Relaxed structures from a DFT study of the midpoint of the slip by 1/2[1-11] on (110) in a random bcc W0.75Mo0.25 alloy

They can include metastable forms and reference structures, such as a clean host or a free molecule. Learned potentials proposed many of the starting structures, and made any amorphous part.

The alloy (18 Mo and 54 W atoms), relaxed in r2SCAN with the slip held at 50% of its length:
72
Lattice="7.3093 -5.1684 0 1.8273 10.3369 0 -1.3705 0 13.6233" pbc="T T T"
W 6.851 -3.873 1.272
W 3.19 -1.287 1.271
W 5.933 -1.295 1.269
Mo 2.287 1.299 1.277
W 5.029 1.291 1.27
W 7.76 1.283 1.27
W 1.373 3.874 1.274
W 4.12 3.875 1.272
Mo 6.856 3.878 1.272
W 3.197 6.457 1.271
W 5.936 6.459 1.267
Mo 2.288 9.048 1.274
W 5.026 -2.583 3.512
W 1.368 0.002 3.509
W 4.112 0.004 3.511
W 6.855 -0.003 3.512
Mo 0.456 2.583 3.51
Mo 3.197 2.585 3.512
W 5.937 2.584 3.508
Mo 2.285 5.166 3.51
W 5.023 5.169 3.511
W 7.764 5.165 3.509
W 1.373 7.749 3.503
W 4.114 7.756 3.512
W 6.854 -3.875 5.742
W 3.2 -1.287 5.747
Mo 5.94 -1.29 5.747
Mo 2.285 1.293 5.745
W 5.025 1.292 5.749
W 7.769 1.291 5.746
W 1.368 3.873 5.742
W 4.109 3.877 5.746
W 6.851 3.873 5.745
Mo 3.198 6.46 5.745
W 5.937 6.459 5.746
W 2.284 9.042 5.744
W 5.027 -2.581 7.98
W 1.369 -0.002 7.98
W 4.109 0.001 7.988
W 6.853 0.004 7.985
W 0.461 2.586 7.984
Mo 3.199 2.583 7.981
Mo 5.938 2.586 7.984
W 2.286 5.166 7.978
Mo 5.026 5.167 7.983
W 7.766 5.17 7.98
W 4.11 7.748 7.981
W 1.368 7.753 7.989
Mo 3.193 -1.294 10.217
W 5.933 -1.293 10.217
W -0.454 1.29 10.219
W 2.289 1.292 10.217
W 5.031 1.296 10.218
W 1.369 3.881 10.218
W 4.11 3.88 10.215
W 6.853 3.874 10.22
Mo 0.46 6.459 10.221
W 3.196 6.462 10.218
W 5.938 6.459 10.214
Mo 2.282 9.045 10.22
W 5.028 -2.586 12.459
W 1.367 -0.003 12.457
W 4.105 -0.003 12.454
W 6.846 0 12.459
W 0.461 2.588 12.46
W 3.203 2.586 12.454
Mo 5.937 2.578 12.452
W 2.29 5.173 12.464
W 5.031 5.172 12.455
W 7.768 5.168 12.458
Mo 1.365 7.75 12.454
Mo 4.107 7.756 12.454

The alloy (18 Mo and 54 W atoms), relaxed in r2SCAN with the slip held at 50% of its length:
72
Lattice="7.3093 -5.1684 0 1.8273 10.3369 0 0.4568 -1.2921 13.6232" pbc="T T T"
W 5.486 -3.876 1.078
Mo 1.82 -1.292 1.079
W 4.557 -1.292 1.083
W 7.307 -1.29 1.084
W 0.914 1.291 1.08
Mo 3.658 1.294 1.071
W 6.395 1.291 1.077
W 2.743 3.875 1.085
W 5.487 3.888 1.087
Mo 8.223 3.877 1.079
W 1.83 6.447 1.073
W 4.572 6.462 1.072
W 6.859 -3.874 3.516
W 3.2 -1.295 3.523
W 5.936 -1.288 3.517
Mo 2.285 1.288 3.514
Mo 5.023 1.295 3.518
W 7.76 1.287 3.512
W 1.374 3.873 3.52
Mo 4.118 3.877 3.526
W 6.851 3.873 3.519
W 3.193 6.465 3.507
W 5.94 6.466 3.511
W 2.282 9.042 3.519
W 3.196 2.582 5.75
W 5.028 -2.581 5.758
Mo 7.768 -2.582 5.758
W 1.374 0.001 5.752
Mo 4.112 0.003 5.756
W 6.851 -0.001 5.759
W 5.938 2.583 5.756
W 8.678 2.582 5.755
W 2.287 5.169 5.757
Mo 5.024 5.169 5.755
W 7.763 5.168 5.753
W 4.111 7.749 5.757
W 6.855 -3.874 7.987
W 3.195 -1.296 7.991
W 5.936 -1.291 8
W 2.289 1.293 7.992
Mo 5.025 1.291 7.988
Mo 7.764 1.293 7.991
W 1.372 3.881 7.993
W 4.115 3.875 7.985
Mo 6.853 3.876 7.989
W 3.195 6.46 7.998
W 5.94 6.458 7.99
W 2.282 9.046 7.987
Mo 5.021 -2.586 10.229
W 7.76 -2.586 10.227
W 1.372 -0.003 10.23
W 4.117 0.001 10.229
W 6.858 0.005 10.232
W 3.198 2.586 10.228
W 5.938 2.587 10.225
W 8.683 2.583 10.229
Mo 2.286 5.167 10.23
W 5.021 5.169 10.225
W 7.765 5.166 10.224
Mo 4.111 7.755 10.23
W 6.848 -3.878 12.464
W 3.198 -1.293 12.47
W 5.939 -1.294 12.46
W 2.283 1.293 12.462
W 5.03 1.293 12.469
Mo 7.769 1.296 12.467
W 1.369 3.877 12.461
W 4.111 3.876 12.466
W 6.853 3.877 12.458
Mo 3.199 6.461 12.462
Mo 5.934 6.461 12.46
W 2.286 9.041 12.466

The alloy (18 Mo and 54 W atoms), relaxed in r2SCAN with the slip held at 50% of its length:
72
Lattice="7.3093 -5.1684 0 1.8273 10.3369 0 -0.4568 1.2921 13.6231" pbc="T T T"
W 4.562 -1.291 1.081
W 7.308 -1.291 1.084
W 0.919 1.291 1.09
Mo 3.656 1.294 1.086
W 6.393 1.29 1.083
W 2.742 3.877 1.092
W 5.485 3.877 1.09
Mo 8.222 3.877 1.087
W 1.828 6.461 1.08
W 4.571 6.461 1.088
W 7.312 6.458 1.087
Mo 3.65 9.043 1.083
W 6.398 -2.581 3.324
W 2.734 -0.002 3.318
W 5.478 0.001 3.325
Mo 1.823 2.587 3.326
Mo 4.569 2.58 3.326
W 7.311 2.577 3.323
W 0.919 5.17 3.325
Mo 3.659 5.172 3.323
W 6.393 5.174 3.335
W 2.743 7.745 3.319
W 5.486 7.762 3.324
W 1.826 10.329 3.325
W 5.023 -2.584 5.759
W 1.369 0 5.762
W 4.11 0.006 5.76
Mo 6.851 0.003 5.764
W 0.454 2.578 5.762
Mo 3.201 2.583 5.768
W 5.941 2.59 5.759
W 2.285 5.162 5.762
W 5.026 5.172 5.767
W 7.764 5.163 5.765
W 1.374 7.747 5.757
Mo 4.112 7.757 5.766
W 6.852 -3.875 7.999
W 3.198 -1.296 8
W 5.939 -1.287 7.996
W 2.283 1.29 8.001
W 5.024 1.294 8.007
W 7.766 1.296 8.002
W 1.374 3.877 8.002
Mo 4.114 3.874 7.997
Mo 6.852 3.876 8.001
W 3.2 6.46 7.995
Mo 5.94 6.46 8.003
W 2.281 9.044 8.009
W 5.024 -2.587 10.232
Mo 1.371 0.001 10.238
Mo 4.108 -0.001 10.235
W 6.847 -0.001 10.235
W 0.457 2.581 10.235
W 3.203 2.584 10.238
W 5.945 2.589 10.238
W 2.284 5.17 10.236
W 5.023 5.171 10.233
W 7.768 5.167 10.238
Mo 1.374 7.753 10.238
W 4.108 7.753 10.236
W 6.854 -3.879 12.476
Mo 3.194 -1.293 12.473
W 5.936 -1.296 12.475
W 2.283 1.292 12.475
W 5.024 1.291 12.467
W 7.765 1.294 12.472
W 1.37 3.876 12.474
W 4.115 3.878 12.477
Mo 6.856 3.879 12.475
W 3.197 6.462 12.477
W 5.937 6.461 12.472
Mo 2.287 9.045 12.473

The alloy (18 Mo and 54 W atoms), relaxed in r2SCAN with the slip held at 50% of its length:
72
Lattice="7.3093 -5.1684 0 1.8273 10.3369 0 1.3705 0 13.6231" pbc="T T T"
W 4.562 -1.291 1.095
W 7.307 -1.291 1.093
W 0.919 1.29 1.098
Mo 3.656 1.292 1.095
W 6.394 1.291 1.092
W 2.742 3.877 1.1
W 5.484 3.879 1.097
Mo 8.222 3.876 1.097
W 1.827 6.461 1.093
W 4.57 6.463 1.099
W 7.312 6.458 1.099
Mo 3.65 9.043 1.094
W 6.4 -2.583 3.333
W 2.738 0 3.329
W 5.483 0.004 3.327
W 8.226 -0.001 3.333
Mo 1.827 2.584 3.328
Mo 4.567 2.585 3.335
W 7.305 2.583 3.33
Mo 3.657 5.168 3.334
W 6.393 5.171 3.335
W 9.136 5.164 3.331
W 2.743 7.747 3.33
W 5.482 7.756 3.333
W 4.563 -1.288 5.569
Mo 7.306 -1.292 5.572
W 0.915 1.295 5.571
Mo 3.653 1.294 5.558
W 6.399 1.29 5.574
W 2.743 3.874 5.567
W 5.488 3.875 5.575
W 8.222 3.878 5.563
W 1.819 6.455 5.569
Mo 4.573 6.459 5.577
W 7.315 6.464 5.57
W 3.649 9.042 5.576
W 5.025 -2.583 8.005
W 7.774 -2.584 8.006
W 1.371 0 8.01
W 4.109 -0.01 8.004
W 6.85 0.002 8.013
W 3.202 2.587 7.999
Mo 5.938 2.58 8.017
Mo 8.686 2.585 8.005
W 2.284 5.174 8.005
W 5.023 5.168 8.008
Mo 7.761 5.171 8.005
W 4.11 7.755 8.019
W 6.85 -3.879 10.242
Mo 5.936 -1.293 10.246
W 8.675 -1.294 10.246
W 2.287 1.288 10.245
W 5.029 1.292 10.245
W 7.774 1.296 10.248
W 4.108 3.88 10.248
W 6.851 3.878 10.244
W 9.593 3.876 10.247
Mo 3.2 6.462 10.249
W 5.937 6.461 10.247
Mo 3.198 -1.291 10.251
Mo 5.021 -2.587 12.482
W 7.763 -2.588 12.482
W 1.371 -0.002 12.484
W 4.112 -0.001 12.486
W 6.851 -0.001 12.476
W 3.198 2.584 12.482
W 5.943 2.584 12.483
Mo 8.684 2.587 12.481
W 2.281 5.171 12.481
W 5.023 5.17 12.486
W 7.765 5.169 12.48
Mo 4.113 7.754 12.481

The alloy (18 Mo and 54 W atoms), relaxed in r2SCAN with the slip held at 50% of its length:
72
Lattice="7.3093 -5.1684 0 1.8273 10.3369 0 -1.3705 0 13.6234" pbc="T T T"
W 5.485 -3.879 1.106
Mo 1.825 -1.293 1.104
W 4.561 -1.291 1.102
W 7.306 -1.292 1.103
W 0.92 1.29 1.105
Mo 3.658 1.293 1.106
W 6.395 1.291 1.1
W 2.742 3.878 1.106
W 5.484 3.878 1.107
Mo 8.223 3.876 1.103
W 1.825 6.461 1.102
W 4.569 6.461 1.107
W 3.658 -2.581 3.345
W 6.399 -2.582 3.344
W -0.002 -0.003 3.342
W 2.738 0.001 3.338
W 5.482 0.004 3.34
Mo 1.828 2.582 3.34
Mo 4.567 2.584 3.344
W 7.304 2.583 3.342
W 0.918 5.168 3.341
Mo 3.656 5.167 3.342
W 6.394 5.169 3.345
W 2.741 7.75 3.337
W 5.48 -3.878 5.581
W 1.828 -1.294 5.576
W 4.568 -1.287 5.579
Mo 7.309 -1.29 5.577
W 0.914 1.295 5.574
Mo 3.658 1.293 5.573
W 6.4 1.293 5.581
W 2.739 3.872 5.573
W 5.478 3.877 5.58
W 8.222 3.875 5.578
W 1.829 6.46 5.576
Mo 4.567 6.458 5.575
W 3.649 -2.59 7.817
W 6.393 -2.578 7.816
W 0.006 0.008 7.816
W 2.736 0.002 7.811
W 5.48 -0.001 7.82
W 1.83 2.586 7.814
Mo 4.569 2.579 7.809
Mo 7.311 2.588 7.819
W 0.921 5.165 7.815
W 3.653 5.166 7.814
Mo 6.4 5.169 7.815
W 2.735 7.751 7.819
W 1.372 3.879 10.249
W 3.198 6.462 10.248
W 5.946 6.463 10.249
Mo 3.194 -1.292 10.255
W 5.93 -1.295 10.252
W -0.45 1.291 10.256
W 2.292 1.288 10.254
W 5.029 1.295 10.255
W 4.112 3.879 10.252
W 6.852 3.876 10.259
Mo 0.451 6.46 10.256
Mo 2.276 9.045 10.259
W 5.023 -2.587 12.495
W 1.369 -0.002 12.496
W 4.11 -0.002 12.488
W 6.852 0.003 12.487
W 0.458 2.585 12.495
W 3.202 2.584 12.494
Mo 5.942 2.587 12.492
W 2.282 5.172 12.495
W 5.023 5.17 12.489
W 7.766 5.165 12.494
Mo 1.374 7.752 12.488
Mo 4.109 7.751 12.492

The alloy (18 Mo and 54 W atoms), relaxed in r2SCAN with the slip held at 50% of its length:
72
Lattice="7.3093 -5.1684 0 1.8273 10.3369 0 0.4568 -1.2921 13.6232" pbc="T T T"
W 5.482 -3.876 1.118
Mo 1.826 -1.294 1.112
W 4.565 -1.295 1.112
W 7.309 -1.295 1.115
W 0.918 1.293 1.116
Mo 3.655 1.294 1.116
W 6.391 1.294 1.109
W 2.742 3.876 1.12
W 5.485 3.877 1.118
Mo 8.224 3.874 1.112
W 1.825 6.462 1.11
W 4.568 6.463 1.117
W 2.74 0.001 3.348
W 5.482 0.004 3.347
W 8.225 -0.001 3.349
W 7.306 2.581 3.347
W 2.742 7.749 3.346
W 7.308 -5.172 3.351
W 3.656 -2.58 3.353
W 6.399 -2.583 3.353
Mo 1.829 2.583 3.35
Mo 4.566 2.586 3.352
Mo 3.655 5.168 3.35
W 6.393 5.169 3.352
W 5.479 -3.877 5.589
W 1.827 -1.293 5.587
W 4.57 -1.288 5.589
Mo 7.31 -1.29 5.588
W 0.917 1.293 5.585
Mo 3.657 1.292 5.587
W 6.397 1.293 5.591
W 2.737 3.874 5.583
W 5.478 3.875 5.585
W 8.221 3.874 5.586
W 1.831 6.46 5.589
Mo 4.568 6.459 5.588
W 7.31 -5.168 7.821
W 3.65 -2.586 7.821
W 6.396 -2.581 7.817
W 2.743 -0.004 7.82
W 5.482 -0.002 7.829
W 8.224 0.004 7.825
W 1.83 2.588 7.821
Mo 4.567 2.586 7.818
Mo 7.306 2.588 7.825
W 3.659 5.164 7.818
Mo 6.398 5.165 7.823
W 2.736 7.754 7.832
W 5.478 -3.877 10.049
Mo 1.833 -1.288 10.073
Mo 4.566 -1.297 10.07
W 7.303 -1.299 10.07
W 0.916 1.292 10.052
W 3.664 1.299 10.051
W 6.399 1.293 10.055
W 2.737 3.877 10.067
W 5.481 3.881 10.069
W 8.225 3.88 10.075
Mo 1.826 6.454 10.052
W 4.563 6.459 10.052
W 6.852 -3.885 12.487
W 3.2 -1.287 12.516
W 5.938 -1.294 12.505
W 2.288 1.293 12.49
W 5.024 1.298 12.491
Mo 7.767 1.293 12.49
W 1.365 3.874 12.505
W 4.108 3.878 12.507
W 6.853 3.876 12.504
Mo 3.201 6.459 12.492
Mo 5.934 6.459 12.488
W 2.287 9.047 12.51

The alloy (18 Mo and 54 W atoms), relaxed in r2SCAN with the slip held at 50% of its length:
72
Lattice="7.3093 -5.1685 0 1.8273 10.3369 0 -1.3705 0 13.6231" pbc="T T T"
W 6.852 -3.873 1.271
W 3.196 -1.292 1.272
W 5.946 -1.292 1.272
W 2.286 1.289 1.273
Mo 5.022 1.283 1.276
Mo 7.764 1.293 1.268
W 1.376 3.876 1.27
W 4.116 3.871 1.27
Mo 6.849 3.88 1.275
W 3.192 6.463 1.266
W 5.935 6.462 1.273
W 2.287 9.051 1.271
Mo 5.023 -2.584 3.51
Mo 1.37 -0.001 3.514
Mo 4.115 -0.004 3.511
W 6.853 0.003 3.512
W 0.453 2.581 3.511
W 3.198 2.58 3.512
W 5.94 2.587 3.507
W 2.285 5.169 3.51
W 5.024 5.169 3.51
W 7.769 5.17 3.508
W 1.37 7.754 3.509
W 4.11 7.756 3.507
Mo 6.851 -3.876 5.747
W 3.198 -1.295 5.75
W 5.942 -1.295 5.743
W 2.278 1.289 5.745
W 5.021 1.286 5.746
W 7.764 1.298 5.746
W 1.373 3.878 5.747
W 4.114 3.873 5.744
Mo 6.852 3.877 5.742
W 3.202 6.464 5.746
Mo 5.941 6.462 5.742
W 2.284 9.048 5.747
W 5.02 -2.584 7.983
Mo 1.373 -0.001 7.985
Mo 4.112 0 7.983
W 6.849 -0.003 7.983
W 0.455 2.581 7.982
W 3.199 2.585 7.983
W 5.941 2.587 7.978
W 2.284 5.17 7.983
W 5.029 5.17 7.981
W 7.771 5.165 7.98
Mo 1.369 7.753 7.983
W 4.106 7.755 7.987
W 3.196 -1.291 10.22
W 5.937 -1.29 10.22
W -0.458 1.291 10.215
W 2.288 1.293 10.219
Mo 5.029 1.294 10.219
W 1.37 3.878 10.219
W 4.112 3.878 10.219
W 6.853 3.873 10.22
Mo 0.457 6.46 10.215
Mo 3.195 6.459 10.222
W 5.936 6.459 10.217
W 2.285 9.042 10.215
W 5.02 -2.579 12.459
W 1.373 -0.004 12.459
W 4.114 0.001 12.455
W 6.855 0.002 12.457
W 0.456 2.584 12.458
W 3.198 2.584 12.459
Mo 5.939 2.585 12.45
Mo 2.286 5.168 12.454
W 5.034 5.171 12.462
W 7.769 5.168 12.456
Mo 4.105 7.749 12.454
W 1.362 7.751 12.455

The alloy (18 Mo and 54 W atoms), relaxed in r2SCAN with the slip held at 50% of its length:
72
Lattice="7.3093 -5.1685 0 1.8273 10.3369 0 0.4568 -1.2921 13.623" pbc="T T T"
W 5.478 -3.88 1.086
W 1.822 -1.289 1.081
W 4.566 -1.299 1.074
W 7.309 -1.289 1.073
W 0.92 1.3 1.09
W 3.662 1.288 1.084
Mo 6.398 1.29 1.08
W 2.744 3.879 1.072
W 5.482 3.879 1.078
Mo 8.222 3.881 1.074
Mo 1.827 6.457 1.08
W 4.563 6.459 1.077
Mo 6.853 -3.875 3.527
Mo 3.199 -1.293 3.517
Mo 5.936 -1.293 3.516
W 2.279 1.294 3.522
W 5.024 1.289 3.521
W 7.767 1.292 3.522
W 1.367 3.881 3.51
W 4.11 3.871 3.51
W 6.859 3.876 3.51
W 3.199 6.466 3.517
W 5.937 6.457 3.515
W 2.29 9.046 3.517
W 5.024 -2.586 5.761
W 7.767 -2.586 5.755
Mo 1.371 -0.001 5.759
W 4.106 -0.004 5.755
W 6.85 -0.006 5.755
W 3.198 2.588 5.756
W 5.941 2.582 5.752
Mo 8.679 2.586 5.752
W 2.284 5.173 5.757
W 5.03 5.17 5.754
Mo 7.768 5.17 5.753
W 4.111 7.755 5.757
W 6.848 -3.876 7.992
Mo 3.201 -1.293 7.993
Mo 5.939 -1.293 7.992
W 2.283 1.29 7.99
W 5.026 1.293 7.988
W 7.768 1.294 7.989
W 1.368 3.874 7.991
W 4.113 3.878 7.992
W 6.856 3.878 7.988
Mo 3.195 6.46 7.99
W 5.932 6.461 7.995
W 2.289 9.042 7.989
W 5.026 -2.584 10.23
W 7.764 -2.583 10.23
W 1.369 -0.001 10.227
W 4.115 0.001 10.23
Mo 6.856 0.003 10.228
W 3.197 2.586 10.227
W 5.94 2.585 10.224
W 8.681 2.582 10.23
Mo 2.284 5.169 10.227
Mo 5.021 5.168 10.231
W 7.762 5.166 10.228
W 4.112 7.751 10.227
W 6.85 -3.877 12.468
W 3.198 -1.295 12.464
W 5.942 -1.289 12.463
W 2.284 1.292 12.462
W 5.028 1.295 12.463
Mo 7.767 1.293 12.462
W 1.375 3.882 12.462
Mo 4.111 3.876 12.459
W 6.85 3.876 12.464
W 3.195 6.457 12.463
Mo 5.937 6.46 12.463
W 2.284 9.043 12.467

The alloy (18 Mo and 54 W atoms), relaxed in r2SCAN with the slip held at 50% of its length:
72
Lattice="7.3093 -5.1685 0 1.8273 10.3369 0 -0.4568 1.2921 13.623" pbc="T T T"
W 4.564 -1.293 1.085
W 7.307 -1.291 1.084
W 0.917 1.294 1.086
W 3.659 1.291 1.086
Mo 6.398 1.288 1.088
W 2.743 3.881 1.084
W 5.485 3.874 1.087
Mo 8.223 3.877 1.087
Mo 1.826 6.462 1.084
W 4.565 6.461 1.082
W 7.31 6.457 1.09
W 3.652 9.047 1.089
Mo 6.395 -2.583 3.315
Mo 2.74 0.001 3.333
Mo 5.488 -0.004 3.327
W 1.829 2.587 3.322
W 4.573 2.581 3.325
W 7.31 2.588 3.32
W 0.918 5.166 3.328
W 3.655 5.163 3.326
W 6.392 5.171 3.327
W 5.479 7.746 3.32
W 2.734 7.753 3.323
W 1.826 10.347 3.332
Mo 5.021 -2.579 5.758
W 1.368 -0.005 5.769
W 4.115 -0.009 5.77
W 6.857 0.003 5.765
Mo 0.461 2.588 5.756
W 3.194 2.578 5.758
W 5.936 2.579 5.762
W 2.286 5.175 5.764
W 5.025 5.164 5.763
Mo 7.765 5.169 5.768
W 1.371 7.758 5.76
W 4.111 7.756 5.758
W 6.856 -3.877 7.995
W 3.192 -1.291 8.005
W 5.937 -1.294 7.998
Mo 2.286 1.291 8.001
Mo 5.024 1.291 8.004
W 7.763 1.291 8.003
W 1.369 3.873 7.999
W 4.113 3.876 7.999
W 6.857 3.879 8
W 3.198 6.463 8.003
W 5.941 6.463 7.998
Mo 2.282 9.044 8.005
W 5.022 -2.587 10.235
W 1.37 -0.002 10.235
W 4.112 0 10.239
W 6.851 0.002 10.24
W 0.455 2.582 10.235
W 3.201 2.586 10.237
Mo 5.942 2.587 10.236
W 2.284 5.171 10.234
W 5.026 5.169 10.232
W 7.766 5.166 10.239
Mo 1.371 7.753 10.235
Mo 4.109 7.752 10.239
W 6.852 -3.879 12.476
Mo 3.196 -1.293 12.473
W 5.935 -1.291 12.475
W 2.286 1.289 12.473
W 5.03 1.296 12.473
W 7.772 1.297 12.473
W 1.369 3.877 12.473
W 4.113 3.879 12.474
Mo 6.851 3.878 12.474
Mo 3.199 6.459 12.472
W 5.937 6.459 12.475
W 2.281 9.042 12.473

The alloy (18 Mo and 54 W atoms), relaxed in r2SCAN with the slip held at 50% of its length:
72
Lattice="7.3093 -5.1685 0 1.8273 10.3369 0 1.3705 0 13.6234" pbc="T T T"
W 4.566 -1.295 1.09
W 7.308 -1.29 1.096
W 0.916 1.294 1.095
W 3.658 1.293 1.094
Mo 6.396 1.291 1.098
W 2.742 3.881 1.096
W 5.485 3.874 1.1
Mo 8.224 3.875 1.098
Mo 1.825 6.463 1.096
W 4.566 6.46 1.092
W 7.309 6.457 1.099
W 3.652 9.046 1.096
Mo 6.392 -2.583 3.33
Mo 2.744 0 3.328
Mo 5.483 -0.003 3.331
W 8.222 0.001 3.331
W 1.825 2.582 3.334
W 4.567 2.582 3.333
W 7.312 2.586 3.331
W 3.655 5.168 3.331
W 6.398 5.168 3.335
W 9.137 5.172 3.334
W 2.742 7.753 3.33
W 5.481 7.753 3.329
W 4.56 -1.295 5.572
W 7.309 -1.295 5.567
Mo 0.917 1.295 5.563
W 3.655 1.29 5.575
W 6.393 1.287 5.561
W 2.742 3.879 5.577
W 5.488 3.872 5.568
Mo 8.229 3.875 5.572
W 1.827 6.463 5.577
W 4.571 6.459 5.571
Mo 7.301 6.464 5.575
W 3.655 9.052 5.562
W 5.029 -2.584 8.01
W 7.764 -2.577 8.002
W 1.369 -0.006 8.001
Mo 4.113 -0.003 8.012
Mo 6.856 0.004 8.007
W 3.195 2.585 8.013
W 5.932 2.583 8.001
W 8.674 2.58 8.016
W 2.284 5.171 8.013
W 5.03 5.171 8.006
W 7.774 5.168 8.013
Mo 4.108 7.748 8.005
W 6.85 -3.878 10.244
W 3.198 -1.296 10.241
W 5.94 -1.292 10.247
W 2.281 1.289 10.247
W 5.028 1.291 10.249
Mo 7.766 1.296 10.248
W 4.112 3.88 10.246
W 6.852 3.878 10.243
W 9.595 3.871 10.249
Mo 3.201 6.461 10.248
Mo 5.936 6.461 10.247
W 8.678 -1.288 10.251
Mo 5.022 -2.584 12.48
W 7.763 -2.584 12.483
W 1.371 -0.005 12.483
W 4.114 -0.003 12.479
W 6.858 0.004 12.483
W 3.196 2.585 12.482
W 5.939 2.589 12.482
Mo 8.68 2.586 12.485
W 2.288 5.173 12.482
Mo 5.026 5.168 12.482
W 7.765 5.167 12.483
W 4.11 7.749 12.481

The alloy (18 Mo and 54 W atoms), relaxed in r2SCAN with the slip held at 50% of its length:
72
Lattice="7.3093 -5.1685 0 1.8273 10.3369 0 -1.3705 0 13.623" pbc="T T T"
W 5.481 -3.879 1.106
W 1.827 -1.291 1.104
W 4.566 -1.293 1.101
W 7.307 -1.291 1.104
W 0.916 1.294 1.104
W 3.659 1.292 1.103
Mo 6.397 1.291 1.106
W 2.74 3.881 1.105
W 5.485 3.874 1.108
Mo 8.226 3.875 1.106
Mo 1.826 6.463 1.105
W 4.565 6.46 1.1
W 3.653 -2.582 3.339
Mo 6.395 -2.583 3.34
W 0.003 0 3.342
Mo 2.742 -0.001 3.341
Mo 5.482 -0.002 3.341
W 1.825 2.582 3.343
W 4.569 2.581 3.345
W 7.31 2.587 3.341
W 0.911 5.171 3.342
W 3.655 5.169 3.344
W 6.396 5.17 3.343
W 2.741 7.752 3.341
Mo 5.482 -3.875 5.576
W 1.827 -1.289 5.579
W 4.57 -1.294 5.576
W 7.314 -1.296 5.574
Mo 0.912 1.292 5.575
W 3.649 1.289 5.579
W 6.392 1.288 5.578
W 2.743 3.877 5.579
W 5.484 3.874 5.579
Mo 8.222 3.878 5.573
W 1.826 6.465 5.582
W 4.572 6.463 5.578
W 3.647 -2.58 7.819
W 6.391 -2.59 7.813
W 0.004 0.001 7.812
Mo 2.744 0.001 7.81
Mo 5.488 -0.002 7.809
W 1.833 2.576 7.819
W 4.579 2.584 7.821
W 7.314 2.594 7.815
W 0.903 5.16 7.817
W 3.648 5.168 7.822
W 6.392 5.173 7.817
Mo 2.739 7.755 7.812
W 5.929 -1.292 10.25
W -0.453 1.29 10.246
W 1.359 3.881 10.25
W 3.198 -1.296 10.258
W 2.295 1.296 10.252
Mo 5.026 1.299 10.262
W 4.11 3.878 10.251
W 6.861 3.871 10.253
Mo 0.456 6.46 10.26
Mo 3.194 6.456 10.258
W 5.937 6.458 10.251
W 2.288 9.046 10.25
W 5.022 -2.585 12.492
W 1.373 -0.002 12.49
W 4.118 0.003 12.491
W 6.857 0.004 12.49
W 0.455 2.585 12.492
W 3.196 2.59 12.492
Mo 5.937 2.585 12.498
Mo 2.286 5.168 12.493
W 5.026 5.166 12.492
W 7.766 5.166 12.494
W 1.367 7.749 12.49
Mo 4.107 7.752 12.49

The alloy (18 Mo and 54 W atoms), relaxed in r2SCAN with the slip held at 50% of its length:
72
Lattice="7.3093 -5.1685 0 1.8273 10.3369 0 0.4568 -1.2921 13.623" pbc="T T T"
W 5.484 -3.882 1.118
W 1.825 -1.291 1.114
W 4.566 -1.294 1.113
W 7.306 -1.291 1.116
W 0.917 1.293 1.116
W 3.658 1.293 1.115
Mo 6.398 1.292 1.114
W 2.74 3.881 1.115
W 5.485 3.876 1.115
Mo 8.223 3.876 1.115
Mo 1.826 6.461 1.115
W 4.566 6.46 1.107
W 3.654 -2.582 3.347
Mo 6.395 -2.584 3.347
Mo 2.742 -0.001 3.349
Mo 5.483 -0.002 3.35
W 8.221 0.002 3.349
W 2.742 7.753 3.349
W 7.313 -5.167 3.352
W 1.823 2.582 3.35
W 4.569 2.581 3.351
W 7.309 2.587 3.351
W 3.656 5.167 3.352
W 6.395 5.17 3.351
Mo 5.484 -3.874 5.588
W 1.828 -1.291 5.59
W 4.57 -1.294 5.588
W 7.311 -1.294 5.586
Mo 0.912 1.291 5.585
W 3.647 1.289 5.587
W 6.393 1.287 5.587
W 2.742 3.879 5.587
W 5.485 3.873 5.588
Mo 8.223 3.877 5.583
W 1.826 6.464 5.592
W 4.573 6.464 5.588
W 7.315 -5.171 7.819
W 3.649 -2.584 7.83
W 6.392 -2.585 7.818
Mo 2.744 -0.001 7.821
Mo 5.481 0.002 7.824
W 8.219 -0.001 7.826
W 1.825 2.582 7.82
W 4.569 2.586 7.82
W 7.315 2.584 7.824
W 3.655 5.169 7.826
W 6.398 5.171 7.819
Mo 2.739 7.752 7.823
W 5.479 -3.878 10.064
W 1.833 -1.293 10.056
W 4.571 -1.289 10.058
W 7.304 -1.298 10.06
W 0.913 1.294 10.061
W 3.65 1.298 10.063
Mo 6.394 1.3 10.065
W 2.734 3.875 10.06
W 5.487 3.87 10.056
W 8.228 3.887 10.057
Mo 1.831 6.457 10.071
Mo 4.567 6.452 10.065
W 6.852 -3.879 12.5
W 3.2 -1.295 12.494
W 5.942 -1.289 12.5
W 2.282 1.291 12.5
W 5.028 1.292 12.498
Mo 7.766 1.3 12.511
W 1.369 3.879 12.495
Mo 4.109 3.872 12.497
W 6.852 3.881 12.491
W 3.193 6.458 12.5
Mo 5.941 6.462 12.508
W 2.288 9.04 12.494
